Relaxed structures from a DFT study of C (Fd-3m); under a constant hydrostatic tension of 2 GPa, in shear on (111) along [11-2]

They can include metastable forms, forms that only their symmetry keeps from distorting, and reference structures, such as a clean host or a free molecule. Many lattices were held, and may come from another functional.

The crystal (C), relaxed in r2SCAN with the lattice free, under a hydrostatic tension of 2 GPa:
{"group": "Fd-3m", "origin": 2, "cell": {"a": 3.564}, "sites": [["C", "8a", 0.125, 0.125, 0.125]]}

The crystal (C), relaxed in r2SCAN with its shear strain held at 1.4% and its other strains free, under a hydrostatic tension of 2 GPa:
{"group": "C2/m", "cell": {"a": 4.346, "b": 2.521, "c": 2.536, "beta": 125.48}, "sites": [["C", "4i", 0.125, 0.5, 0.8749]]}

The crystal (C), relaxed in r2SCAN with its shear strain held at 3.5% and its other strains free, under a hydrostatic tension of 2 GPa:
{"group": "C2/m", "cell": {"a": 4.32, "b": 2.524, "c": 2.562, "beta": 125.85}, "sites": [["C", "4i", 0.1249, 0.5, 0.8749]]}

The crystal (C), relaxed in r2SCAN with its shear strain held at 7% and its other strains free, under a hydrostatic tension of 2 GPa:
{"group": "C2/m", "cell": {"a": 4.285, "b": 2.527, "c": 2.606, "beta": 126.58}, "sites": [["C", "4i", 0.1248, 0.5, 0.8749]]}

The crystal (C), relaxed in r2SCAN with its shear strain held at 10.5% and its other strains free, under a hydrostatic tension of 2 GPa:
{"group": "C2/m", "cell": {"a": 4.256, "b": 2.532, "c": 2.652, "beta": 127.42}, "sites": [["C", "4i", 0.1246, 0.5, 0.8749]]}

The crystal (C), relaxed in r2SCAN with its shear strain held at 14% and its other strains free, under a hydrostatic tension of 2 GPa:
{"group": "C2/m", "cell": {"a": 4.236, "b": 2.536, "c": 2.7, "beta": 128.36}, "sites": [["C", "4i", 0.1244, 0.5, 0.875]]}

The crystal (C), relaxed in r2SCAN with its shear strain held at 17.5% and its other strains free, under a hydrostatic tension of 2 GPa:
{"group": "C2/m", "cell": {"a": 4.224, "b": 2.54, "c": 2.75, "beta": 129.38}, "sites": [["C", "4i", 0.1242, 0.5, 0.8751]]}

The crystal (C), relaxed in r2SCAN with its shear strain held at 21% and its other strains free, under a hydrostatic tension of 2 GPa:
{"group": "C2/m", "cell": {"a": 4.218, "b": 2.542, "c": 2.802, "beta": 130.44}, "sites": [["C", "4i", 0.124, 0.5, 0.8754]]}

The crystal (C), relaxed in r2SCAN with its shear strain held at 24.5% and its other strains free, under a hydrostatic tension of 2 GPa:
{"group": "C2/m", "cell": {"a": 4.22, "b": 2.545, "c": 2.855, "beta": 131.56}, "sites": [["C", "4i", 0.1237, 0.5, 0.8753]]}

The crystal (C), relaxed in r2SCAN with its shear strain held at 28% and its other strains free, under a hydrostatic tension of 2 GPa:
{"group": "C2/m", "cell": {"a": 4.228, "b": 2.546, "c": 2.91, "beta": 132.73}, "sites": [["C", "4i", 0.1233, 0.5, 0.8752]]}

The crystal (C), relaxed in r2SCAN with its shear strain held at 33.25% and its other strains free, under a hydrostatic tension of 2 GPa:
{"group": "C2/m", "cell": {"a": 4.252, "b": 2.547, "c": 2.995, "beta": 134.45}, "sites": [["C", "4i", 0.1227, 0.5, 0.8755]]}

The crystal (C), relaxed in r2SCAN with its shear strain held at 34.12% and its other strains free, under a hydrostatic tension of 2 GPa:
{"group": "C2/m", "cell": {"a": 4.257, "b": 2.546, "c": 3.01, "beta": 134.7}, "sites": [["C", "4i", 0.1227, 0.5, 0.8762]]}

The crystal (C), relaxed in r2SCAN with its shear strain held at 32.37% and its other strains free, under a hydrostatic tension of 2 GPa:
{"group": "C2/m", "cell": {"a": 4.238, "b": 2.544, "c": 2.984, "beta": 133.84}, "sites": [["C", "4i", 0.1232, 0.5, 0.8808]]}

The crystal (C), relaxed in r2SCAN with its shear strain held at 31.5% and its other strains free, under a hydrostatic tension of 2 GPa:
{"group": "C2/m", "cell": {"a": 4.238, "b": 2.546, "c": 2.967, "beta": 133.73}, "sites": [["C", "4i", 0.123, 0.5, 0.8778]]}

The crystal (C), relaxed in r2SCAN with its shear strain held at 30.23% and its other strains free, under a hydrostatic tension of 2 GPa:
{"group": "C2/m", "cell": {"a": 4.236, "b": 2.548, "c": 2.946, "beta": 133.44}, "sites": [["C", "4i", 0.123, 0.5, 0.8756]]}

The crystal (C), relaxed in PBEsol with the lattice free, under a hydrostatic tension of 2 GPa:
{"group": "Fd-3m", "origin": 2, "cell": {"a": 3.56}, "sites": [["C", "8a", 0.125, 0.125, 0.125]]}

The crystal (C), relaxed in PBEsol with its shear strain held at 1.4% and its other strains free, under a hydrostatic tension of 2 GPa:
{"group": "C2/m", "cell": {"a": 4.341, "b": 2.519, "c": 2.533, "beta": 125.49}, "sites": [["C", "4i", 0.1249, 0.5, 0.8748]]}

The crystal (C), relaxed in PBEsol with its shear strain held at 3.5% and its other strains free, under a hydrostatic tension of 2 GPa:
{"group": "C2/m", "cell": {"a": 4.315, "b": 2.521, "c": 2.558, "beta": 125.86}, "sites": [["C", "4i", 0.1248, 0.5, 0.8747]]}

The crystal (C), relaxed in PBEsol with its shear strain held at 7% and its other strains free, under a hydrostatic tension of 2 GPa:
{"group": "C2/m", "cell": {"a": 4.278, "b": 2.526, "c": 2.602, "beta": 126.6}, "sites": [["C", "4i", 0.1246, 0.5, 0.8745]]}

The crystal (C), relaxed in PBEsol with its shear strain held at 10.5% and its other strains free, under a hydrostatic tension of 2 GPa:
{"group": "C2/m", "cell": {"a": 4.249, "b": 2.531, "c": 2.647, "beta": 127.46}, "sites": [["C", "4i", 0.1243, 0.5, 0.8744]]}

The crystal (C), relaxed in PBEsol with its shear strain held at 14% and its other strains free, under a hydrostatic tension of 2 GPa:
{"group": "C2/m", "cell": {"a": 4.228, "b": 2.536, "c": 2.694, "beta": 128.41}, "sites": [["C", "4i", 0.124, 0.5, 0.8743]]}

The crystal (C), relaxed in PBEsol with its shear strain held at 17.5% and its other strains free, under a hydrostatic tension of 2 GPa:
{"group": "C2/m", "cell": {"a": 4.214, "b": 2.54, "c": 2.743, "beta": 129.43}, "sites": [["C", "4i", 0.1237, 0.5, 0.8744]]}

The crystal (C), relaxed in PBEsol with its shear strain held at 21% and its other strains free, under a hydrostatic tension of 2 GPa:
{"group": "C2/m", "cell": {"a": 4.207, "b": 2.545, "c": 2.794, "beta": 130.51}, "sites": [["C", "4i", 0.1234, 0.5, 0.8743]]}

The crystal (C), relaxed in PBEsol with its shear strain held at 24.5% and its other strains free, under a hydrostatic tension of 2 GPa:
{"group": "C2/m", "cell": {"a": 4.207, "b": 2.547, "c": 2.846, "beta": 131.66}, "sites": [["C", "4i", 0.1229, 0.5, 0.8741]]}

The crystal (C), relaxed in PBEsol with its shear strain held at 28% and its other strains free, under a hydrostatic tension of 2 GPa:
{"group": "C2/m", "cell": {"a": 4.213, "b": 2.55, "c": 2.898, "beta": 132.83}, "sites": [["C", "4i", 0.1222, 0.5, 0.8734]]}

The crystal (C), relaxed in PBEsol with its shear strain held at 35% and its other strains free, under a hydrostatic tension of 2 GPa:
{"group": "C2/m", "cell": {"a": 4.242, "b": 2.547, "c": 2.992, "beta": 134.83}, "sites": [["C", "4i", 0.2483, 0.5, 0.6274]]}

The crystal (C), relaxed in PBEsol with its shear strain held at 34.12% and its other strains free, under a hydrostatic tension of 2 GPa:
{"group": "C2/m", "cell": {"a": 4.229, "b": 2.542, "c": 3.001, "beta": 134.45}, "sites": [["C", "4i", 0.1221, 0.5, 0.8819]]}

The crystal (C), relaxed in PBEsol with its shear strain held at 33.25% and its other strains free, under a hydrostatic tension of 2 GPa:
{"group": "C2/m", "cell": {"a": 4.227, "b": 2.547, "c": 2.982, "beta": 134.39}, "sites": [["C", "4i", 0.1216, 0.5, 0.8776]]}

The crystal (C), relaxed in PBEsol with its shear strain held at 31.5% and its other strains free, under a hydrostatic tension of 2 GPa:
{"group": "C2/m", "cell": {"a": 4.224, "b": 2.55, "c": 2.952, "beta": 134.01}, "sites": [["C", "4i", 0.1217, 0.5, 0.8726]]}

The crystal (C), relaxed in RPBE with the lattice free, under a hydrostatic tension of 2 GPa:
{"group": "Fd-3m", "origin": 2, "cell": {"a": 3.594}, "sites": [["C", "8b", 0.125, 0.125, 0.625]]}

The crystal (C), relaxed in RPBE with its shear strain held at 1.4% and its other strains free, under a hydrostatic tension of 2 GPa:
{"group": "C2/m", "cell": {"a": 4.383, "b": 2.543, "c": 2.558, "beta": 125.48}, "sites": [["C", "4i", 0.1249, 0.5, 0.8749]]}

The crystal (C), relaxed in RPBE with its shear strain held at 3.5% and its other strains free, under a hydrostatic tension of 2 GPa:
{"group": "C2/m", "cell": {"a": 4.356, "b": 2.545, "c": 2.583, "beta": 125.84}, "sites": [["C", "4i", 0.1249, 0.5, 0.8748]]}

The crystal (C), relaxed in RPBE with its shear strain held at 7% and its other strains free, under a hydrostatic tension of 2 GPa:
{"group": "C2/m", "cell": {"a": 4.32, "b": 2.549, "c": 2.628, "beta": 126.57}, "sites": [["C", "4i", 0.1247, 0.5, 0.8748]]}

The crystal (C), relaxed in RPBE with its shear strain held at 10.5% and its other strains free, under a hydrostatic tension of 2 GPa:
{"group": "C2/m", "cell": {"a": 4.291, "b": 2.553, "c": 2.674, "beta": 127.42}, "sites": [["C", "4i", 0.1246, 0.5, 0.8748]]}

The crystal (C), relaxed in RPBE with its shear strain held at 14% and its other strains free, under a hydrostatic tension of 2 GPa:
{"group": "C2/m", "cell": {"a": 4.272, "b": 2.558, "c": 2.723, "beta": 128.38}, "sites": [["C", "4i", 0.1244, 0.5, 0.875]]}

The crystal (C), relaxed in RPBE with its shear strain held at 17.5% and its other strains free, under a hydrostatic tension of 2 GPa:
{"group": "C2/m", "cell": {"a": 4.258, "b": 2.562, "c": 2.773, "beta": 129.38}, "sites": [["C", "4i", 0.1242, 0.5, 0.8751]]}

The crystal (C), relaxed in RPBE with its shear strain held at 21% and its other strains free, under a hydrostatic tension of 2 GPa:
{"group": "C2/m", "cell": {"a": 4.252, "b": 2.565, "c": 2.825, "beta": 130.46}, "sites": [["C", "4i", 0.124, 0.5, 0.8753]]}

The crystal (C), relaxed in RPBE with its shear strain held at 24.5% and its other strains free, under a hydrostatic tension of 2 GPa:
{"group": "C2/m", "cell": {"a": 4.254, "b": 2.568, "c": 2.878, "beta": 131.57}, "sites": [["C", "4i", 0.1237, 0.5, 0.8753]]}

The crystal (C), relaxed in RPBE with its shear strain held at 28% and its other strains free, under a hydrostatic tension of 2 GPa:
{"group": "C2/m", "cell": {"a": 4.262, "b": 2.569, "c": 2.933, "beta": 132.74}, "sites": [["C", "4i", 0.1232, 0.5, 0.8751]]}

The crystal (C), relaxed in RPBE with its shear strain held at 33.25% and its other strains free, under a hydrostatic tension of 2 GPa:
{"group": "C2/m", "cell": {"a": 4.283, "b": 2.569, "c": 3.017, "beta": 134.48}, "sites": [["C", "4i", 0.1225, 0.5, 0.8752]]}

The crystal (C), relaxed in RPBE with its shear strain held at 34.12% and its other strains free, under a hydrostatic tension of 2 GPa:
{"group": "C2/m", "cell": {"a": 4.288, "b": 2.567, "c": 3.032, "beta": 134.73}, "sites": [["C", "4i", 0.1224, 0.5, 0.8759]]}

The crystal (C), relaxed in RPBE with its shear strain held at 32.37% and its other strains free, under a hydrostatic tension of 2 GPa:
{"group": "C2/m", "cell": {"a": 4.269, "b": 2.565, "c": 3.006, "beta": 133.85}, "sites": [["C", "4i", 0.1231, 0.5, 0.8809]]}

The crystal (C), relaxed in RPBE with its shear strain held at 31.5% and its other strains free, under a hydrostatic tension of 2 GPa:
{"group": "C2/m", "cell": {"a": 4.269, "b": 2.568, "c": 2.99, "beta": 133.74}, "sites": [["C", "4i", 0.1229, 0.5, 0.8779]]}

The crystal (C), relaxed in RPBE with its shear strain held at 30.19% and its other strains free, under a hydrostatic tension of 2 GPa:
{"group": "C2/m", "cell": {"a": 4.267, "b": 2.569, "c": 2.967, "beta": 133.44}, "sites": [["C", "4i", 0.1229, 0.5, 0.8755]]}
